Relaxed surfaces of Ho2O3 (P-3m1)

Miller indices refer to the conventional cell with roughly a = 3.6 Å, c = 5.8 Å. A slab's termination, or an adsorbate's site, needn't be the most stable one. Unless it was free, the lattice is the bulk crystal's, which may come from another functional.

A (0001) slab (4 Ho and 6 O atoms), relaxed in r2SCAN:
10
Lattice="3.6287 0 0 -1.8143 3.1425 0 0 0 25.2129" pbc="T T F"
O 0 2.095 7.631
Ho 1.814 1.048 8.27
O 0 0 9.722
Ho 0 2.095 11.157
O 1.814 1.048 11.764
O 0 2.095 13.449
Ho 1.814 1.048 14.056
O 0 0 15.491
Ho 0 2.095 16.943
O 1.814 1.048 17.582

A (0001) slab with OH added as an adsorbate (1 H, 12 Ho and 19 O atoms, net moment 1 μB), relaxed in r2SCAN with the first 21 atoms held:
32
Lattice="0 6.2851 0 -5.443 3.1425 0 0 0 25.2129" pbc="T T F"
O -3.629 2.095 6.381
O 0 2.095 6.381
O -1.814 5.238 6.381
Ho -1.814 1.048 7.02
Ho -3.629 4.19 7.02
Ho 0 4.19 7.02
O 0 0 8.472
O -1.814 3.143 8.472
O -3.629 6.285 8.472
Ho -3.629 2.095 9.907
Ho 0 2.095 9.907
Ho -1.814 5.238 9.907
O -1.814 1.048 10.514
O -3.629 4.19 10.514
O 0 4.19 10.514
O -3.629 2.095 12.199
O 0 2.095 12.199
O -1.814 5.238 12.199
Ho -1.814 1.048 12.806
Ho -3.629 4.19 12.806
Ho 0 4.19 12.806
O -2.171 2.952 14.166
O -5.395 3.397 14.307
O -3.319 6.225 14.321
O -0.315 3.894 15.034
Ho -5.417 5.008 15.765
Ho -1.838 5.33 15.828
Ho -3.678 8.371 15.758
O -1.873 1.151 16.509
O -3.544 4.189 16.476
O -5.41 8.318 17.212
H -5.34 8.824 18.025

A (0001) slab with OH added as an adsorbate (1 H, 12 Ho and 19 O atoms, net moment 1 μB), relaxed in r2SCAN with the first 21 atoms held:
32
Lattice="0 6.2851 0 -5.443 3.1425 0 0 0 25.2129" pbc="T T F"
O -3.629 2.095 6.381
O 0 2.095 6.381
O -1.814 5.238 6.381
Ho -1.814 1.048 7.02
Ho -3.629 4.19 7.02
Ho 0 4.19 7.02
O 0 0 8.472
O -1.814 3.143 8.472
O -3.629 6.285 8.472
Ho -3.629 2.095 9.907
Ho 0 2.095 9.907
Ho -1.814 5.238 9.907
O -1.814 1.048 10.514
O -3.629 4.19 10.514
O 0 4.19 10.514
O -3.629 2.095 12.199
O 0 2.095 12.199
O -1.814 5.238 12.199
Ho -1.814 1.048 12.806
Ho -3.629 4.19 12.806
Ho 0 4.19 12.806
O -1.82 3.11 14.248
O -5.424 3.164 14.235
O -3.662 6.308 14.238
Ho -3.55 2.116 15.621
Ho -5.434 5.173 15.641
Ho -1.821 5.23 15.848
O -1.799 1.067 16.326
O -3.664 4.159 16.311
O -5.349 7.298 16.289
O -1.266 4.661 17.949
H -0.553 5.12 18.412

A (0001) slab (12 Ho and 18 O atoms), relaxed in r2SCAN with the first 21 atoms held:
30
Lattice="0 6.2851 0 -5.443 3.1425 0 0 0 25.2129" pbc="T T F"
O -3.629 2.095 6.381
O 0 2.095 6.381
O -1.814 5.238 6.381
Ho -1.814 1.048 7.02
Ho -3.629 4.19 7.02
Ho 0 4.19 7.02
O 0 0 8.472
O -1.814 3.143 8.472
O -3.629 6.285 8.472
Ho -3.629 2.095 9.907
Ho 0 2.095 9.907
Ho -1.814 5.238 9.907
O -1.814 1.048 10.514
O -3.629 4.19 10.514
O 0 4.19 10.514
O -3.629 2.095 12.199
O 0 2.095 12.199
O -1.814 5.238 12.199
Ho -1.814 1.048 12.806
Ho -3.629 4.19 12.806
Ho 0 4.19 12.806
O -1.809 3.14 14.243
O -3.628 6.29 14.242
O -0.005 6.282 14.242
Ho -0.001 2.096 15.694
Ho -1.812 5.239 15.693
Ho -3.628 8.378 15.694
O -1.814 1.048 16.338
O -3.628 4.19 16.326
O 0 4.19 16.339
